Relaxed point defects in Sm2C3N6 (R-3c)

Each is one defect in a periodic cell, named by the atoms that it adds and removes. Nearby atoms may have rearranged, and its site needn't be the most stable one. Unless it was free, the lattice is the bulk crystal's, which may come from another functional.

One N vacancy (C18N35Sm12, charge -3), loosely relaxed in r2SCAN+rVV10:
65
Lattice="-3.3138 -1.9132 -10.0126 -9.9413 -5.7396 0 -9.9413 5.7396 0" pbc="T T T"
Sm -13.172 0.085 -9.899
Sm -13.198 -3.763 -9.827
Sm -6.519 -3.707 -9.84
N -8.491 0.454 -8.896
N -15.272 -4.149 -8.758
N -19.23 -1.912 -8.834
N -5.91 -1.681 -8.795
N -11.59 1.458 -8.813
N -8.561 -4.194 -8.657
N -11.763 -5.283 -8.62
N -12.719 -1.834 -8.405
N -15.087 0.591 -8.364
C -8.526 -0.002 -7.763
C -11.93 1.787 -7.667
C -15.645 -3.972 -7.6
C -18.981 -1.687 -7.649
C -5.584 -1.617 -7.621
C -11.942 -5.72 -7.482
C -9.002 -4.001 -7.529
C -12.465 -1.739 -7.203
C -15.106 0.111 -7.215
N -8.544 -0.473 -6.611
N -18.733 -1.419 -6.471
N -12.294 2.094 -6.544
N -16.022 -3.819 -6.438
N -9.465 -3.835 -6.406
N -5.276 -1.528 -6.426
N -12.09 -6.136 -6.34
N -15.112 -0.366 -6.083
N -12.201 -1.638 -6.008
Sm -9.952 -1.812 -5.16
Sm -6.618 0.005 -5.063
Sm -13.301 3.582 -5.119
Sm -10.103 -5.749 -4.989
Sm -16.676 -1.915 -4.949
Sm -13.549 -0.746 -4.052
N -7.672 1.769 -3.838
N -10.48 -3.737 -3.728
N -7.991 -1.519 -3.722
N -4.702 -0.521 -3.705
N -18.136 -0.385 -3.689
N -13.845 1.698 -3.567
N -11.426 4.2 -3.613
N -11.128 -0.545 -3.471
N -15.307 -1.977 -3.174
C -7.88 2.038 -2.661
C -4.293 -0.27 -2.57
C -17.642 -0.078 -2.61
C -10.723 -3.553 -2.537
C -7.953 -1.862 -2.541
C -11.34 3.798 -2.455
C -14.165 2.075 -2.44
C -10.759 -0.238 -2.346
C -14.427 -2.287 -2.167
N -17.174 0.208 -1.514
N -8.077 2.35 -1.485
N -10.959 -3.353 -1.353
N -7.937 -2.206 -1.361
N -3.86 -0.073 -1.437
N -14.474 2.468 -1.316
N -11.286 3.403 -1.291
N -10.373 0.047 -1.211
Sm -13.266 -3.534 -0.548
Sm -16.338 -1.901 -0.507
Sm -6.55 -3.775 -0.109

One N vacancy (C18N35Sm12, charge +1), loosely relaxed in r2SCAN+rVV10:
65
Lattice="-3.3138 -1.9132 -10.0126 -9.9413 -5.7396 0 -9.9413 5.7396 0" pbc="T T T"
Sm -13.254 -3.827 -9.91
Sm -16.564 1.911 -9.857
Sm -10.035 1.952 -9.856
N -8.499 0.497 -8.794
N -11.836 -5.291 -8.658
N -15.276 -4.32 -8.693
N -8.606 -4.326 -8.652
N -6 -1.787 -8.734
N -12.719 -1.863 -8.643
N -19.337 -1.841 -8.647
N -15.126 0.431 -8.559
N -11.939 1.445 -8.632
C -5.623 -1.605 -7.576
C -8.511 0.03 -7.65
C -11.839 -5.745 -7.518
C -15.634 -4.081 -7.544
C -8.984 -4.098 -7.508
C -18.932 -1.66 -7.505
C -12.334 -1.647 -7.5
C -12.298 1.637 -7.473
C -15.139 -0.025 -7.421
N -8.495 -0.436 -6.518
N -11.81 -6.201 -6.378
N -16.009 -3.872 -6.394
N -9.377 -3.896 -6.365
N -18.548 -1.447 -6.358
N -11.964 -1.398 -6.356
N -5.27 -1.402 -6.424
N -15.121 -0.481 -6.275
N -12.677 1.801 -6.321
Sm -9.922 -1.886 -5.2
Sm -16.624 -1.941 -5.143
Sm -13.25 3.825 -5.125
Sm -9.943 -5.727 -4.874
Sm -6.646 -0.022 -4.927
Sm -13.234 0.007 -4.832
N -10.522 -3.729 -3.695
N -8.069 -1.461 -3.691
N -17.855 -0.475 -3.654
N -11.248 -0.502 -3.661
N -4.667 -0.511 -3.665
N -7.231 1.945 -3.665
N -13.829 1.963 -3.641
N -11.379 4.288 -3.62
N -14.627 -1.633 -3.247
C -10.919 -3.512 -2.558
C -8.054 -1.906 -2.546
C -10.875 -0.256 -2.518
C -4.298 -0.279 -2.518
C -17.503 -0.245 -2.503
C -14.203 2.183 -2.492
C -7.595 2.161 -2.514
C -11.36 3.832 -2.481
C -14.615 -2.09 -2.161
N -11.304 -3.265 -1.418
N -8.07 -2.352 -1.403
N -3.911 -0.068 -1.372
N -17.124 -0.045 -1.353
N -10.49 -0.042 -1.374
N -7.933 2.409 -1.359
N -14.562 2.426 -1.347
N -11.372 3.378 -1.34
Sm -13.229 -3.851 -0.186
Sm -6.623 -3.776 -0.138
Sm -9.95 1.901 -0.117

One N vacancy (C18N35Sm12, charge -1, atomic moments summing to 1 μB), loosely relaxed in r2SCAN+rVV10:
65
Lattice="-3.3138 -1.9132 -10.0126 -9.9413 -5.7396 0 -9.9413 5.7396 0" pbc="T T T"
Sm -13.291 -3.814 -9.875
Sm -6.602 -3.68 -9.892
N -15.382 -4.175 -8.769
N -6 -1.654 -8.812
N -8.546 0.454 -8.758
N -8.586 -4.236 -8.658
N -19.296 -1.841 -8.669
N -11.834 -5.275 -8.636
N -12.755 -1.852 -8.564
N -11.813 1.403 -8.591
N -15.147 0.562 -8.529
C -5.611 -1.544 -7.658
C -15.7 -4.005 -7.598
C -8.538 -0.025 -7.63
C -11.852 -5.777 -7.516
C -8.978 -4.063 -7.51
C -18.901 -1.664 -7.519
C -12.384 -1.706 -7.402
C -15.157 0.072 -7.4
C -12.205 1.544 -7.43
N -5.238 -1.413 -6.487
N -8.511 -0.507 -6.496
N -11.834 -6.277 -6.397
N -16.028 -3.857 -6.419
N -9.39 -3.916 -6.364
N -18.523 -1.454 -6.368
N -15.137 -0.418 -6.272
N -12.619 1.664 -6.279
N -12.025 -1.537 -6.241
Sm -13.267 3.71 -5.176
Sm -9.925 -1.913 -5.145
Sm -16.526 -1.949 -5.023
Sm -6.613 -0.022 -5.001
Sm -19.911 -0.058 -4.91
Sm -13.321 -0.167 -4.644
N -10.461 -3.803 -3.684
N -8.015 -1.478 -3.684
N -4.646 -0.552 -3.736
N -7.28 1.869 -3.663
N -17.94 -0.502 -3.64
N -11.187 -0.505 -3.599
N -13.848 1.925 -3.612
N -11.399 4.213 -3.646
N -14.781 -1.667 -3.316
C -4.296 -0.27 -2.592
C -10.824 -3.582 -2.53
C -8.009 -1.881 -2.522
C -17.568 -0.207 -2.509
C -10.82 -0.234 -2.46
C -7.655 2.136 -2.526
C -14.212 2.194 -2.47
C -11.363 3.806 -2.489
C -14.478 -2.162 -2.192
N -11.174 -3.338 -1.384
N -8.033 -2.286 -1.363
N -3.924 -0.025 -1.449
N -17.186 0.053 -1.374
N -8.034 2.439 -1.395
N -10.446 0.006 -1.317
N -14.557 2.489 -1.332
N -11.357 3.401 -1.329
Sm -13.407 -3.578 -0.457
Sm -6.604 -3.781 -0.106
Sm -16.55 -1.876 -0.011
Sm -9.928 1.954 -0.02

One Sm vacancy (C18N36Sm11, charge -3), loosely relaxed in r2SCAN+rVV10:
65
Lattice="-3.3138 -1.9132 -10.0126 -9.9413 -5.7396 0 -9.9413 5.7396 0" pbc="T T T"
Sm -13.258 -3.81 -9.885
Sm -9.94 1.915 -9.87
N -11.997 -5.446 -8.739
N -8.935 -4.224 -8.663
N -12.455 -1.92 -8.71
N -5.764 -1.672 -8.727
N -11.906 1.394 -8.664
N -15.263 -4.122 -8.641
N -19.333 -1.855 -8.607
N -15.053 0.037 -8.646
N -8.498 0.483 -8.617
C -11.912 -5.824 -7.579
C -12.159 -1.67 -7.553
C -5.519 -1.557 -7.552
C -15.636 -3.973 -7.488
C -9.155 -4.014 -7.499
C -18.928 -1.666 -7.467
C -15.138 -0.227 -7.476
C -8.536 0.026 -7.483
C -12.276 1.629 -7.52
N -11.799 -6.209 -6.42
N -11.873 -1.391 -6.39
N -12.647 1.837 -6.375
N -16.03 -3.847 -6.329
N -9.394 -3.816 -6.289
N -18.549 -1.458 -6.32
N -5.275 -1.422 -6.336
N -15.204 -0.499 -6.257
N -8.545 -0.419 -6.342
Sm -9.933 -1.908 -5.104
Sm -13.246 3.819 -5.111
Sm -16.58 -1.918 -5.028
Sm -9.949 -5.696 -4.923
Sm -13.273 -0.029 -4.932
Sm -6.597 -0.039 -4.92
N -4.715 -0.641 -3.694
N -13.641 1.926 -3.729
N -11.454 4.493 -3.705
N -10.506 -3.756 -3.624
N -8.042 -1.45 -3.635
N -14.682 -1.433 -3.577
N -17.972 -0.517 -3.595
N -11.32 -0.535 -3.628
N -7.122 1.911 -3.596
C -14.261 1.968 -2.652
C -4.443 -0.111 -2.605
C -11.152 3.947 -2.63
C -10.909 -3.54 -2.487
C -8.037 -1.908 -2.498
C -10.918 -0.278 -2.499
C -14.62 -1.757 -2.392
C -17.682 -0.305 -2.419
C -7.446 2.054 -2.419
N -4.191 0.415 -1.554
N -14.863 2.003 -1.614
N -10.847 3.417 -1.595
N -11.29 -3.287 -1.352
N -8.076 -2.366 -1.364
N -10.491 -0.059 -1.373
N -17.379 -0.113 -1.25
N -14.581 -2.079 -1.214
N -7.762 2.219 -1.249
Sm -13.239 -3.854 -0.079
Sm -6.6 -3.805 -0.116
Sm -9.969 1.929 -0.129

One Sm vacancy (C18N36Sm11, charge -2, atomic moments summing to 0.7 μB), loosely relaxed in r2SCAN+rVV10:
65
Lattice="-3.3138 -1.9132 -10.0126 -9.9413 -5.7396 0 -9.9413 5.7396 0" pbc="T T T"
Sm -13.257 -3.81 -9.901
Sm -9.952 1.932 -9.858
N -11.952 -5.402 -8.724
N -8.887 -4.204 -8.663
N -12.501 -1.909 -8.706
N -5.806 -1.725 -8.733
N -15.086 0.015 -8.663
N -11.922 1.385 -8.667
N -15.246 -4.213 -8.636
N -19.341 -1.847 -8.606
N -8.489 0.475 -8.626
C -11.89 -5.787 -7.566
C -12.189 -1.668 -7.551
C -5.554 -1.597 -7.557
C -15.619 -4.025 -7.487
C -9.101 -4.008 -7.493
C -18.935 -1.664 -7.465
C -15.158 -0.223 -7.485
C -8.523 0.011 -7.494
C -12.297 1.627 -7.527
N -11.802 -6.176 -6.405
N -11.887 -1.398 -6.388
N -5.292 -1.435 -6.353
N -8.527 -0.445 -6.357
N -12.676 1.84 -6.384
N -16.01 -3.866 -6.331
N -9.341 -3.827 -6.282
N -18.555 -1.461 -6.317
N -15.204 -0.479 -6.264
Sm -9.936 -1.896 -5.109
Sm -13.226 3.811 -5.123
Sm -16.597 -1.919 -5.033
Sm -9.933 -5.699 -4.906
Sm -13.265 -0.019 -4.923
Sm -6.633 -0.024 -4.892
N -4.73 -0.678 -3.702
N -13.61 1.949 -3.72
N -11.47 4.498 -3.686
N -10.509 -3.744 -3.634
N -14.688 -1.423 -3.582
N -8.067 -1.442 -3.632
N -17.969 -0.535 -3.583
N -11.305 -0.528 -3.636
N -7.126 1.915 -3.593
C -4.442 -0.159 -2.61
C -14.215 2.007 -2.637
C -11.175 3.986 -2.593
C -10.915 -3.532 -2.498
C -8.049 -1.906 -2.497
C -10.908 -0.274 -2.505
C -14.63 -1.778 -2.408
C -17.655 -0.301 -2.417
C -7.463 2.065 -2.419
N -4.173 0.357 -1.559
N -14.808 2.061 -1.594
N -10.873 3.489 -1.54
N -11.3 -3.283 -1.363
N -8.071 -2.37 -1.365
N -10.488 -0.055 -1.376
N -17.327 -0.092 -1.258
N -7.79 2.238 -1.255
N -14.599 -2.132 -1.237
Sm -13.254 -3.848 -0.118
Sm -6.578 -3.798 -0.109
Sm -9.983 1.94 -0.14

One C vacancy (C17N36Sm12, charge -4), loosely relaxed in r2SCAN+rVV10:
65
Lattice="-3.3138 -1.9132 -10.0126 -9.9413 -5.7396 0 -9.9413 5.7396 0" pbc="T T T"
Sm -13.253 -3.842 -9.949
Sm -9.969 1.906 -9.879
N -11.882 -5.349 -8.834
N -15.268 -4.26 -8.683
N -19.245 -1.889 -8.676
N -5.841 -1.83 -8.735
N -8.497 0.444 -8.665
N -8.572 -4.446 -8.646
N -11.89 1.51 -8.609
N -12.841 -2.006 -8.543
N -15.137 0.533 -8.434
C -11.859 -5.862 -7.705
C -9.018 -4.091 -7.561
C -5.533 -1.57 -7.573
C -15.613 -4.036 -7.53
C -18.894 -1.747 -7.504
C -8.544 0.036 -7.512
C -12.406 -1.749 -7.436
C -12.186 1.686 -7.428
C -15.168 0.049 -7.329
N -11.801 -6.362 -6.608
N -9.47 -3.756 -6.469
N -15.98 -3.839 -6.376
N -5.245 -1.29 -6.414
N -8.562 -0.369 -6.358
N -18.561 -1.585 -6.342
N -11.978 -1.449 -6.319
N -12.492 1.834 -6.253
N -15.167 -0.452 -6.194
Sm -9.952 -1.901 -5.165
Sm -16.588 -1.906 -5.071
Sm -13.245 0.044 -4.859
Sm -6.603 -0.016 -4.941
Sm -13.09 3.907 -4.919
Sm -10.069 -5.787 -4.847
N -1.656 -0.933 -3.791
N -8.017 -1.489 -3.709
N -11.254 -0.457 -3.662
N -14.022 1.922 -3.717
N -7.17 1.933 -3.652
N -10.404 -3.652 -3.628
N -14.631 -1.527 -3.615
N -17.863 -0.46 -3.637
N -4.816 -0.518 -3.562
C -7.988 -1.913 -2.558
C -14.346 2.177 -2.566
C -10.871 -3.519 -2.512
C -14.617 -1.918 -2.455
C -17.502 -0.259 -2.489
C -10.808 -0.258 -2.534
C -7.526 2.131 -2.489
C -4.452 -0.24 -2.427
N -11.314 -3.332 -1.379
N -8 -2.339 -1.411
N -10.338 -0.115 -1.418
N -14.693 2.451 -1.426
N -14.63 -2.308 -1.293
N -17.114 -0.075 -1.335
N -4.114 0.019 -1.281
N -7.86 2.35 -1.336
N -11.505 2.972 -1.208
Sm -13.23 -3.884 -0.12
Sm -16.528 1.914 -0.113
Sm -10.044 1.993 -0.148
Sm -13.052 3.761 -0.074

One C vacancy (C17N36Sm12, charge -3, atomic moments summing to 0.8 μB), relaxed in r2SCAN+rVV10:
65
Lattice="-3.3138 -1.9132 -10.0126 -9.9413 -5.7396 0 -9.9413 5.7396 0" pbc="T T T"
Sm -13.24 -3.773 -9.915
Sm -9.968 1.931 -9.872
N -11.854 -5.242 -8.675
N -15.231 -4.229 -8.659
N -12.703 -1.854 -8.676
N -5.95 -1.816 -8.7
N -11.96 1.498 -8.682
N -8.549 -4.401 -8.627
N -19.347 -1.859 -8.612
N -15.186 0.398 -8.628
N -8.509 0.493 -8.625
C -11.876 -5.706 -7.529
C -8.944 -4.134 -7.496
C -15.607 -4.043 -7.508
C -18.957 -1.706 -7.455
C -12.292 -1.668 -7.544
C -5.597 -1.605 -7.539
C -15.171 -0.063 -7.506
C -8.54 0.021 -7.494
C -12.288 1.68 -7.512
N -11.868 -6.166 -6.404
N -16.008 -3.884 -6.361
N -9.35 -3.891 -6.362
N -11.892 -1.447 -6.398
N -5.262 -1.37 -6.384
N -15.13 -0.535 -6.361
N -8.538 -0.447 -6.363
N -18.584 -1.534 -6.306
N -12.623 1.836 -6.344
Sm -9.938 -1.986 -5.164
Sm -16.57 -1.914 -5.102
Sm -13.243 -0.02 -4.941
Sm -6.596 -0.046 -4.92
Sm -13.099 3.805 -4.9
Sm -19.992 -0.155 -4.717
N -14.623 -1.539 -3.654
N -8.036 -1.507 -3.675
N -11.273 -0.523 -3.694
N -14.011 1.828 -3.69
N -7.152 1.929 -3.665
N -11.397 4.32 -3.681
N -10.523 -3.744 -3.621
N -17.792 -0.452 -3.628
N -4.72 -0.503 -3.595
C -10.879 -0.273 -2.559
C -10.922 -3.538 -2.486
C -14.621 -1.904 -2.483
C -8.015 -1.925 -2.522
C -17.456 -0.23 -2.474
C -4.403 -0.196 -2.452
C -14.335 2.112 -2.544
C -7.509 2.149 -2.509
N -8.026 -2.34 -1.369
N -10.459 -0.064 -1.429
N -14.672 2.421 -1.407
N -7.849 2.387 -1.36
N -11.3 -3.292 -1.342
N -14.644 -2.272 -1.313
N -17.102 -0.029 -1.314
N -4.098 0.086 -1.302
N -11.43 3.328 -1.326
Sm -10.055 2.08 -0.309
Sm -13.242 -3.814 -0.087
Sm -13.115 3.846 -0.084
Sm -6.603 -3.788 -0.05

One interstitial N atom (C18N37Sm12, charge +1), loosely relaxed in r2SCAN+rVV10:
67
Lattice="-3.3138 -1.9132 -10.0126 -9.9413 -5.7396 0 -9.9413 5.7396 0" pbc="T T T"
Sm -13.146 -3.877 -9.846
Sm -10.001 1.861 -9.833
N -17.227 0.151 -8.955
N -6.08 -1.822 -8.768
N -12.065 1.372 -8.688
N -11.532 -5.148 -8.597
N -15.15 -4.344 -8.596
N -12.823 -1.849 -8.574
N -15.783 0.401 -8.592
N -8.528 0.428 -8.634
N -8.169 -4.461 -8.493
N -19.459 -1.957 -8.522
C -5.72 -1.662 -7.606
C -11.65 -5.636 -7.476
C -15.574 -4.126 -7.466
C -8.56 -0.041 -7.501
C -12.378 1.598 -7.523
C -18.986 -1.736 -7.415
C -12.394 -1.671 -7.436
C -15.506 -0.005 -7.419
C -8.581 -4.249 -7.312
N -11.736 -6.119 -6.354
N -5.367 -1.47 -6.447
N -8.559 -0.511 -6.367
N -12.713 1.803 -6.365
N -16.016 -3.937 -6.336
N -9.082 -3.94 -6.271
N -18.535 -1.465 -6.302
N -11.987 -1.468 -6.297
N -15.193 -0.403 -6.338
Sm -3.326 -1.88 -5.276
Sm -9.965 -1.93 -5.068
Sm -16.582 -2.027 -5.043
Sm -6.659 -0.089 -4.888
Sm -19.856 -0.085 -4.773
Sm -13.239 0.029 -4.785
N -4.545 -0.364 -3.823
N -13.916 2.059 -3.762
N -11.379 4.146 -3.709
N -10.524 -3.816 -3.639
N -8.053 -1.554 -3.61
N -14.694 -1.461 -3.627
N -17.886 -0.587 -3.553
N -11.246 -0.47 -3.618
N -7.219 1.88 -3.595
C -4.205 -0.057 -2.686
C -14.4 2.435 -2.695
C -11.344 3.712 -2.568
C -10.874 -3.571 -2.485
C -7.998 -2.017 -2.47
C -14.694 -1.86 -2.465
C -10.846 -0.29 -2.471
C -7.628 2.073 -2.455
C -17.488 -0.301 -2.429
N -14.853 2.847 -1.637
N -3.847 0.205 -1.544
N -11.354 3.284 -1.415
N -11.208 -3.299 -1.338
N -7.982 -2.473 -1.333
N -14.726 -2.256 -1.307
N -17.079 -0.057 -1.299
N -10.434 -0.135 -1.329
N -8.019 2.298 -1.313
Sm -3.307 -1.728 -0.195
Sm -13.244 -3.704 -0.124
Sm -16.379 1.836 -0.095
Sm -10.004 1.84 -0.118

One interstitial N atom (C18N37Sm12, charge +3), loosely relaxed in r2SCAN+rVV10:
67
Lattice="-3.3138 -1.9132 -10.0126 -9.9413 -5.7396 0 -9.9413 5.7396 0" pbc="T T T"
Sm -19.796 -3.832 -9.956
Sm -13.3 -3.74 -9.968
Sm -16.625 1.851 -9.809
N -8.663 -4.39 -8.652
N -12.711 -1.821 -8.679
N -15.135 -4.464 -8.619
N -19.572 -1.866 -8.633
N -8.452 0.5 -8.644
N -15.045 0.578 -8.616
N -11.765 -5.099 -8.529
N -6.244 -1.86 -8.487
N -11.786 1.251 -8.522
C -12.075 -5.793 -7.615
C -5.462 -1.807 -7.593
C -12.212 1.895 -7.618
C -15.52 -4.214 -7.481
C -9.054 -4.141 -7.517
C -19.126 -1.671 -7.506
C -12.321 -1.588 -7.541
C -8.448 0.032 -7.512
C -15.105 0.096 -7.489
N -13.214 3.832 -7.237
N -12.378 -6.563 -6.643
N -4.628 -1.723 -6.635
N -12.697 2.567 -6.647
N -9.467 -3.923 -6.386
N -18.699 -1.446 -6.378
N -11.941 -1.311 -6.407
N -8.406 -0.452 -6.383
N -15.133 -0.377 -6.36
N -15.92 -3.993 -6.342
Sm -16.602 -1.937 -5.305
Sm -9.944 -1.882 -5.21
Sm -13.312 -0.202 -4.805
Sm -19.709 0.069 -4.788
Sm -6.752 0.123 -4.742
Sm -13.233 3.83 -4.563
N -14.686 -1.731 -3.76
N -17.696 -0.369 -3.768
N -10.536 -3.712 -3.694
N -11.246 -0.492 -3.683
N -7.406 2.082 -3.715
N -8.091 -1.502 -3.65
N -13.766 1.791 -3.573
N -4.8 -0.479 -3.519
N -11.226 4.426 -3.545
C -14.663 -2.099 -2.591
C -17.33 -0.201 -2.606
C -7.73 2.315 -2.552
C -10.923 -3.516 -2.548
C -8.08 -1.964 -2.515
C -10.904 -0.227 -2.54
C -4.384 -0.262 -2.375
C -14.15 2.007 -2.421
C -11.261 3.976 -2.394
N -16.952 -0.063 -1.453
N -11.293 -3.295 -1.398
N -14.673 -2.466 -1.423
N -8.099 -2.419 -1.373
N -10.548 0.012 -1.388
N -8.035 2.568 -1.394
N -3.932 -0.102 -1.255
N -14.507 2.286 -1.288
N -11.363 3.517 -1.271
Sm -16.578 1.9 -0.161
Sm -13.23 -3.812 -0.133
Sm -9.96 1.903 -0.148

One interstitial N atom (C18N37Sm12, charge -1), loosely relaxed in r2SCAN+rVV10:
67
Lattice="-3.3138 -1.9132 -10.0126 -9.9413 -5.7396 0 -9.9413 5.7396 0" pbc="T T T"
Sm -13.231 0.069 -10.009
Sm -13.309 -3.797 -9.929
Sm -6.62 -3.785 -9.929
Sm -10.062 1.964 -9.766
N -12.401 2.185 -8.943
N -11.848 -5.239 -8.676
N -15.281 -4.308 -8.662
N -8.61 -4.256 -8.667
N -6.114 -1.804 -8.693
N -15.256 0.412 -8.655
N -12.851 -1.937 -8.582
N -19.27 -1.769 -8.636
N -8.497 0.518 -8.628
N -11.629 0.79 -8.375
C -12.358 1.715 -7.657
C -5.708 -1.596 -7.555
C -11.843 -5.681 -7.533
C -15.636 -4.057 -7.515
C -8.973 -4.044 -7.515
C -12.415 -1.745 -7.455
C -18.883 -1.583 -7.489
C -15.225 -0.005 -7.504
C -8.536 0.055 -7.497
N -12.768 1.908 -6.46
N -11.806 -6.123 -6.39
N -9.354 -3.858 -6.363
N -16.007 -3.836 -6.366
N -5.321 -1.354 -6.416
N -15.159 -0.425 -6.353
N -8.539 -0.405 -6.358
N -11.997 -1.518 -6.323
N -18.514 -1.372 -6.338
Sm -13.232 3.835 -5.229
Sm -16.546 -1.879 -5.068
Sm -9.951 -1.882 -5.146
Sm -9.929 -5.727 -4.861
Sm -6.638 0.038 -4.885
Sm -13.235 0.083 -4.938
N -10.517 -3.739 -3.663
N -8.046 -1.456 -3.66
N -4.637 -0.474 -3.688
N -11.241 -0.403 -3.67
N -13.838 2.034 -3.68
N -11.364 4.245 -3.688
N -14.674 -1.347 -3.602
N -17.91 -0.48 -3.617
N -7.159 1.984 -3.616
C -10.943 -3.517 -2.535
C -8.041 -1.889 -2.514
C -14.71 -1.791 -2.457
C -17.539 -0.223 -2.473
C -10.87 -0.175 -2.519
C -4.271 -0.223 -2.546
C -14.233 2.248 -2.542
C -7.572 2.197 -2.475
C -11.36 3.8 -2.539
N -11.352 -3.266 -1.407
N -8.069 -2.325 -1.368
N -10.485 0.016 -1.371
N -3.889 -0.001 -1.4
N -14.615 2.491 -1.4
N -11.389 3.362 -1.397
N -14.777 -2.24 -1.317
N -17.153 0.005 -1.337
N -7.965 2.433 -1.342
Sm -13.337 -3.761 -0.164
Sm -6.628 -3.793 -0.126

One interstitial N atom (C18N37Sm12, charge -3), loosely relaxed in r2SCAN+rVV10:
67
Lattice="-3.3138 -1.9132 -10.0126 -9.9413 -5.7396 0 -9.9413 5.7396 0" pbc="T T T"
Sm -6.615 -3.792 -9.907
Sm -13.321 -3.662 -9.901
N -15.29 -4.242 -8.661
N -11.892 -5.124 -8.584
N -8.59 -4.298 -8.597
N -19.474 -1.772 -8.59
N -6.136 -1.798 -8.648
N -8.493 0.511 -8.601
N -15.115 0.619 -8.573
N -12.792 -1.843 -8.545
N -11.504 0.985 -8.204
C -8.981 -4.081 -7.452
C -15.664 -4.049 -7.51
C -5.722 -1.594 -7.514
C -15.173 0.096 -7.469
C -8.553 0.058 -7.477
C -11.893 -5.584 -7.446
C -12.436 -1.709 -7.391
C -19.068 -1.636 -7.446
C -12.052 1.451 -7.239
N -16.05 -3.882 -6.36
N -5.324 -1.355 -6.378
N -15.203 -0.43 -6.356
N -11.862 -6.045 -6.309
N -9.39 -3.886 -6.314
N -18.667 -1.468 -6.291
N -8.582 -0.401 -6.322
N -12.09 -1.53 -6.218
N -12.645 1.886 -6.225
Sm -3.326 -1.897 -5.154
Sm -16.624 -1.918 -5.074
Sm -10.012 -1.862 -5.138
Sm -6.691 0.014 -4.854
Sm -13.33 0.058 -4.833
Sm -19.881 -0.005 -4.74
N -17.748 -0.238 -3.755
N -14.69 -1.514 -3.703
N -11.288 -0.4 -3.664
N -14.074 2.043 -3.652
N -11.398 4.229 -3.66
N -10.568 -3.718 -3.617
N -8.085 -1.497 -3.639
N -4.657 -0.445 -3.642
N -7.136 1.966 -3.594
C -17.21 0.027 -2.673
C -11.53 3.651 -2.573
C -10.974 -3.47 -2.485
C -14.674 -1.92 -2.541
C -8.092 -1.906 -2.483
C -10.889 -0.158 -2.518
C -4.254 -0.198 -2.511
C -14.418 2.325 -2.51
C -7.321 1.786 -2.363
N -16.635 0.262 -1.629
N -11.718 3.068 -1.525
N -11.364 -3.193 -1.359
N -14.691 -2.31 -1.388
N -3.828 0.017 -1.38
N -10.483 0.054 -1.39
N -14.739 2.642 -1.368
N -8.132 -2.318 -1.33
N -7.491 1.62 -1.177
N -8.927 4.116 -0.648
Sm -13.356 -3.744 -0.094
Sm -6.68 -3.749 -0.062
Sm -9.783 2.255 -0.144
Sm -6.923 3.936 -0.038

One interstitial N atom (C18N37Sm12, charge +2, atomic moments summing to 0.7 μB), loosely relaxed in r2SCAN+rVV10:
67
Lattice="-3.3138 -1.9132 -10.0126 -9.9413 -5.7396 0 -9.9413 5.7396 0" pbc="T T T"
Sm -13.188 -3.843 -9.826
Sm -9.982 1.889 -9.783
N -17.09 0.232 -9.064
N -6.174 -1.908 -8.793
N -12.036 1.395 -8.659
N -11.565 -5.123 -8.604
N -15.166 -4.363 -8.584
N -19.338 -1.878 -8.571
N -8.51 0.422 -8.626
N -12.874 -1.821 -8.536
N -15.817 0.222 -8.519
N -18.103 1.013 -8.517
C -5.774 -1.718 -7.643
C -11.648 -5.625 -7.488
C -15.591 -4.132 -7.456
C -8.564 -0.063 -7.502
C -12.365 1.595 -7.495
C -18.894 -1.684 -7.445
C -12.456 -1.654 -7.392
C -8.428 -4.359 -7.31
C -15.604 0.026 -7.271
N -5.385 -1.498 -6.504
N -11.702 -6.121 -6.368
N -8.584 -0.547 -6.375
N -16.031 -3.933 -6.328
N -8.903 -3.949 -6.3
N -18.457 -1.428 -6.323
N -12.717 1.783 -6.338
N -12.055 -1.467 -6.248
N -15.253 -0.241 -6.17
Sm -3.331 -1.873 -5.338
Sm -10.007 -1.939 -5.085
Sm -16.566 -2.066 -4.973
Sm -6.683 -0.115 -4.914
Sm -19.841 -0.109 -4.779
Sm -13.207 0.062 -4.71
N -4.52 -0.331 -3.903
N -10.521 -3.843 -3.654
N -13.954 2.124 -3.741
N -11.37 4.09 -3.731
N -8.084 -1.568 -3.643
N -14.681 -1.452 -3.594
N -11.19 -0.457 -3.619
N -7.189 1.825 -3.56
N -17.942 -0.688 -3.521
C -4.189 0.008 -2.779
C -14.462 2.496 -2.688
C -11.319 3.686 -2.583
C -10.877 -3.578 -2.504
C -8.066 -2.012 -2.497
C -10.803 -0.269 -2.469
C -14.675 -1.83 -2.425
C -17.559 -0.371 -2.401
C -7.565 2.028 -2.411
N -4.993 -2.831 -1.631
N -3.835 0.292 -1.635
N -11.215 -3.287 -1.364
N -8.083 -2.454 -1.355
N -11.329 3.294 -1.409
N -14.701 -2.199 -1.259
N -17.159 -0.095 -1.277
N -10.412 -0.106 -1.323
N -7.925 2.269 -1.261
Sm -3.325 -1.615 -0.39
Sm -16.523 1.862 -0.177
Sm -13.238 -3.672 -0.118
Sm -9.913 1.849 -0.11
